Relaxed structures from a DFT study of CF3COOH adsorbed on Si(100)-(2×1), with one H on each dimer atom

They can include metastable forms and reference structures, such as a clean host or a free molecule. Learned potentials proposed many of the starting structures, and made any amorphous part.

A slab (C2F3H25O2Si56), relaxed in r2SCAN+rVV10 with the first 32 atoms held:
88
Lattice="10.8715 0 0 0 10.8715 0 0 0 31" pbc="T T F"
H 0.806 0.806 5.006
H 6.239 0.804 5
H 1.912 1.912 5.006
H 7.35 1.914 5
H 3.524 3.524 5.006
H 8.957 3.522 5
H 4.63 4.63 5.006
H 10.068 4.632 5
H 0.804 6.239 5
H 6.242 6.242 5.006
H 7.348 7.348 5.006
H 1.914 7.35 5
H 3.522 8.957 5
H 8.959 8.959 5.006
H 4.632 10.068 5
H 10.066 10.066 5.006
Si 0 0 5.928
Si 5.436 0 5.928
Si 2.718 2.718 5.928
Si 8.154 2.718 5.928
Si 0 5.436 5.928
Si 5.436 5.436 5.928
Si 2.718 8.154 5.928
Si 8.154 8.154 5.928
Si 4.077 1.359 7.287
Si 9.513 1.359 7.287
Si 1.359 4.077 7.287
Si 6.795 4.077 7.287
Si 4.077 6.795 7.287
Si 9.513 6.795 7.287
Si 1.359 9.513 7.287
Si 6.795 9.513 7.287
Si 8.13 0.023 8.645
Si 5.46 2.692 8.644
Si 10.849 2.74 8.643
Si 8.177 5.414 8.643
Si 2.696 5.458 8.643
Si 0.021 8.132 8.644
Si 5.413 8.18 8.643
Si 2.743 10.85 8.643
Si 1.363 1.361 9.917
Si 4.074 4.071 9.915
Si 6.797 6.8 9.917
Si 9.51 9.512 9.922
Si 6.792 1.354 10.089
Si 9.509 4.073 10.081
Si 1.359 6.795 10.08
Si 4.085 9.521 10.085
Si 0.004 0 11.229
Si 2.722 2.712 11.24
Si 5.44 5.43 11.22
Si 8.147 8.159 11.245
Si 5.434 0.006 11.506
Si 8.151 2.713 11.484
Si -0.001 5.432 11.476
Si 2.719 8.163 11.472
Si 9.595 1.282 12.721
Si 1.429 3.999 12.719
Si 6.711 4.146 12.721
Si 4.143 6.713 12.696
Si 9.441 6.866 12.718
Si 1.293 9.595 12.72
Si 4 1.442 12.75
Si 6.872 9.447 12.755
Si 0.505 2.212 13.945
Si 3.213 4.942 13.929
Si 7.658 5.924 13.934
Si 5.949 7.613 13.905
Si 10.386 8.647 13.932
Si 8.696 10.352 13.942
Si 2.208 0.51 13.957
Si 4.914 3.248 13.951
H 0.116 2.595 15.336
H 2.838 5.34 15.318
H 8.016 5.562 15.338
H 5.516 7.903 15.317
H 10.761 8.272 15.328
H 2.561 0.126 15.354
H 5.274 2.94 15.358
H 8.391 10.722 15.354
O 5.523 0.149 15.505
H 6.023 8.956 16.476
C 6.046 10.82 16.567
F 7.28 1.948 16.795
O 6.311 9.644 17.113
C 6.484 1.118 17.48
F 5.397 1.801 17.863
F 7.134 0.716 18.57

A slab (C2F3H25O2Si56), relaxed in r2SCAN+rVV10 with the first 32 atoms held:
88
Lattice="10.8715 0 0 0 10.8715 0 0 0 31" pbc="T T F"
H 0.806 0.806 5.006
H 6.239 0.804 5
H 1.912 1.912 5.006
H 7.35 1.914 5
H 3.524 3.524 5.006
H 8.957 3.522 5
H 4.63 4.63 5.006
H 10.068 4.632 5
H 0.804 6.239 5
H 6.242 6.242 5.006
H 7.348 7.348 5.006
H 1.914 7.35 5
H 3.522 8.957 5
H 8.959 8.959 5.006
H 4.632 10.068 5
H 10.066 10.066 5.006
Si 0 0 5.928
Si 5.436 0 5.928
Si 2.718 2.718 5.928
Si 8.154 2.718 5.928
Si 0 5.436 5.928
Si 5.436 5.436 5.928
Si 2.718 8.154 5.928
Si 8.154 8.154 5.928
Si 4.077 1.359 7.287
Si 9.513 1.359 7.287
Si 1.359 4.077 7.287
Si 6.795 4.077 7.287
Si 4.077 6.795 7.287
Si 9.513 6.795 7.287
Si 1.359 9.513 7.287
Si 6.795 9.513 7.287
Si 8.13 0.023 8.643
Si 5.458 2.695 8.643
Si 10.849 2.74 8.643
Si 8.176 5.414 8.643
Si 2.695 5.46 8.644
Si 0.025 8.132 8.644
Si 5.412 8.177 8.644
Si 2.741 10.847 8.645
Si 1.358 1.357 9.918
Si 4.078 4.079 9.917
Si 6.793 6.794 9.918
Si 9.514 9.514 9.917
Si 6.791 1.355 10.083
Si 9.513 4.077 10.081
Si 1.366 6.802 10.085
Si 4.073 9.509 10.087
Si 2.72 2.717 11.229
Si 5.432 5.439 11.238
Si 8.152 8.156 11.229
Si 0.003 10.868 11.237
Si 8.151 2.716 11.477
Si 0.005 5.441 11.475
Si 2.719 8.156 11.502
Si 5.431 10.867 11.487
Si 9.583 1.284 12.718
Si 3.995 1.432 12.726
Si 1.434 4.004 12.713
Si 6.72 4.149 12.718
Si 4.158 6.721 12.742
Si 9.439 6.871 12.714
Si 6.868 9.432 12.727
Si 1.284 9.595 12.742
Si 2.196 0.528 13.95
Si 0.495 2.225 13.931
Si 4.934 3.215 13.94
Si 3.232 4.916 13.933
Si 7.66 5.932 13.932
Si 10.351 8.669 13.935
Si 8.651 10.371 13.941
Si 5.962 7.633 13.951
H 0.117 2.611 15.324
H 5.307 2.843 15.337
H 2.852 5.256 15.34
H 8.046 5.553 15.325
O 2.798 8.236 15.296
H 10.693 8.289 15.341
H 8.278 10.745 15.337
H 2.553 0.204 15.359
H 5.635 7.991 15.359
H 1.379 6.749 16.414
C 2.652 8.114 16.48
F 4.296 9.753 16.932
O 1.84 7.264 17.096
C 3.405 8.967 17.525
F 2.536 9.736 18.196
F 4.042 8.185 18.403

A slab (C2F3H25O2Si56), relaxed in r2SCAN+rVV10 with the first 32 atoms held:
88
Lattice="10.8715 0 0 0 10.8715 0 0 0 31" pbc="T T F"
H 0.806 0.806 5.006
H 6.239 0.804 5
H 1.912 1.912 5.006
H 7.35 1.914 5
H 3.524 3.524 5.006
H 8.957 3.522 5
H 4.63 4.63 5.006
H 10.068 4.632 5
H 0.804 6.239 5
H 6.242 6.242 5.006
H 7.348 7.348 5.006
H 1.914 7.35 5
H 3.522 8.957 5
H 8.959 8.959 5.006
H 4.632 10.068 5
H 10.066 10.066 5.006
Si 0 0 5.928
Si 5.436 0 5.928
Si 2.718 2.718 5.928
Si 8.154 2.718 5.928
Si 0 5.436 5.928
Si 5.436 5.436 5.928
Si 2.718 8.154 5.928
Si 8.154 8.154 5.928
Si 4.077 1.359 7.287
Si 9.513 1.359 7.287
Si 1.359 4.077 7.287
Si 6.795 4.077 7.287
Si 4.077 6.795 7.287
Si 9.513 6.795 7.287
Si 1.359 9.513 7.287
Si 6.795 9.513 7.287
Si 2.733 -0.001 8.639
Si 8.128 0.026 8.64
Si 5.462 2.693 8.645
Si 10.859 2.738 8.649
Si 2.696 5.456 8.643
Si 0.021 8.129 8.641
Si 5.422 8.157 8.642
Si 8.171 5.414 8.65
Si 4.079 4.073 9.919
Si 9.509 9.515 9.908
Si 1.376 1.382 9.954
Si 6.779 6.768 9.953
Si 4.08 9.522 10.03
Si 6.8 1.362 10.086
Si 9.519 4.077 10.076
Si 1.355 6.789 10.077
Si 10.861 0.008 11.226
Si 8.155 8.15 11.226
Si 2.756 2.742 11.288
Si 5.401 5.403 11.288
Si 2.71 8.198 11.418
Si 5.438 10.84 11.448
Si 8.163 2.729 11.484
Si 0.005 5.423 11.488
Si 9.592 1.29 12.729
Si 4.01 1.363 12.717
Si 4.131 6.804 12.676
Si 9.431 6.864 12.712
Si 6.878 9.434 12.717
Si 1.269 9.582 12.694
Si 1.446 4.007 12.772
Si 6.727 4.136 12.768
Si 2.206 0.459 13.944
Si 5.935 7.661 13.941
Si 10.363 8.652 13.925
Si 8.667 10.362 13.935
Si 0.522 2.183 13.958
Si 2.812 5.457 14.049
Si 7.647 5.959 13.955
Si 5.413 2.668 14.065
H 6.343 1.75 14.785
H 1.887 6.3 14.864
O 3.912 4.83 15.139
H 2.564 0.016 15.319
H 8.075 5.627 15.342
H 5.547 8.044 15.33
H 10.749 8.284 15.319
H 8.294 10.725 15.334
H 0.141 2.538 15.359
C 4.317 3.532 15.454
O 3.216 2.691 15.693
H 2.728 3.035 16.457
F 6.147 4.487 16.651
C 5.088 3.68 16.779
F 5.517 2.495 17.23
F 4.283 4.201 17.73
